Relaxed crystal structures

Mg2TiO4 (P4122), relaxed in r2SCAN:
{"group": "P4_122", "cell": {"a": 5.978, "c": 8.396}, "sites": [["Mg", "4c", 0.2521, 0.2521, 0.375], ["Mg", "4a", 0, 0.2485, 0], ["Ti", "4b", 0.5, 0.2365, 0], ["O", "8d", 0.9734, 0.7373, 0.2523], ["O", "8d", 0.5169, 0.2607, 0.2333]]}

MgO (P63/mmc), relaxed in r2SCAN:
{"group": "P6_3/mmc", "cell": {"a": 2.962, "c": 24.531}, "sites": [["Mg", "2a", 0, 0, 0], ["Mg", "4f", "1/3", "2/3", 0.5991], ["Mg", "4f", "1/3", "2/3", 0.198], ["O", "4f", "1/3", "2/3", 0.0495], ["O", "4e", 0, 0, 0.1486], ["O", "2d", "1/3", "2/3", 0.75]]}
